Relaxed crystal structures

Cs2NaCaF5 (Imma), relaxed in r2SCAN:
{"group": "Imma", "cell": {"a": 6.463, "b": 17.392, "c": 6.431}, "sites": [["Cs", "8h", 0, 0.127, 0.4851], ["Na", "4e", 0, 0.25, 0.0391], ["Ca", "4a", 0, 0, 0], ["F", "4c", 0.25, 0.25, 0.25], ["F", "8g", 0.25, 0.0084, 0.25], ["F", "8h", 0, 0.1282, 0.951]]}

Cs2NaCaF5 (Pmmm), relaxed in r2SCAN:
{"group": "Pmmm", "cell": {"a": 4.504, "b": 4.429, "c": 8.944}, "sites": [["Ca", "1a", 0, 0, 0], ["Na", "1c", 0, 0, 0.5], ["Cs", "2t", 0.5, 0.5, 0.2512], ["F", "1b", 0.5, 0, 0], ["F", "1e", 0, 0.5, 0], ["F", "2q", 0, 0, 0.2523], ["F", "1d", 0.5, 0, 0.5]]}

CsBaBiF6 (Cmcm), relaxed in r2SCAN:
{"group": "Cmcm", "cell": {"a": 6.618, "b": 17.118, "c": 6.091}, "sites": [["Cs", "4c", 0, 0.0813, 0.25], ["Ba", "4c", 0, 0.7513, 0.25], ["Bi", "4c", 0, 0.4177, 0.25], ["F", "8e", 0.3089, 0, 0], ["F", "16h", 0.2089, 0.3348, 0.0336]]}

CsBaBiF6 (P21/m), relaxed in r2SCAN:
{"group": "P2_1/m", "cell": {"a": 6.336, "b": 6.259, "c": 9.425, "beta": 106.62}, "sites": [["Cs", "2e", 0.3892, 0.25, 0.8503], ["Ba", "2e", 0.7242, 0.25, 0.4858], ["Bi", "2e", 0.073, 0.25, 0.1952], ["F", "2a", 0, 0, 0], ["F", "2e", 0.716, 0.25, 0.1315], ["F", "4f", 0.0256, 0.5216, 0.6525], ["F", "4f", 0.3934, 0.0175, 0.3293]]}

Cs2KBiF6 (R-3), relaxed in r2SCAN:
{"group": "R-3", "cell": {"a": 6.829, "c": 16.296}, "sites": [["Cs", "6c", 0, 0, 0.2493], ["K", "3b", 0, 0, 0.5], ["Bi", "3a", 0, 0, 0], ["F", "18f", 0.2079, 0.3079, 0.0794]]}

CsPbBiF6 (P21/m), relaxed in r2SCAN:
{"group": "P2_1/m", "cell": {"a": 6.217, "b": 6.069, "c": 9.45, "beta": 105.99}, "sites": [["Cs", "2e", 0.3905, 0.25, 0.8484], ["Pb", "2e", 0.7178, 0.25, 0.4939], ["Bi", "2e", 0.0725, 0.25, 0.1987], ["F", "2a", 0, 0, 0], ["F", "2e", 0.7151, 0.25, 0.1321], ["F", "4f", 0.0231, 0.5124, 0.6528], ["F", "4f", 0.4075, 0.0095, 0.346]]}

CsCaBiF6 (P21/m), relaxed in PBE:
{"group": "P2_1/m", "cell": {"a": 5.824, "b": 5.933, "c": 9.676, "beta": 106.61}, "sites": [["Cs", "2e", 0.4169, 0.25, 0.8479], ["Ca", "2e", 0.7259, 0.25, 0.4936], ["Bi", "2e", 0.0764, 0.25, 0.2085], ["F", "2a", 0, 0, 0], ["F", "2e", 0.6857, 0.25, 0.1421], ["F", "4f", 0.034, 0.5138, 0.6386], ["F", "4f", 0.4139, 0.0143, 0.3565]]}
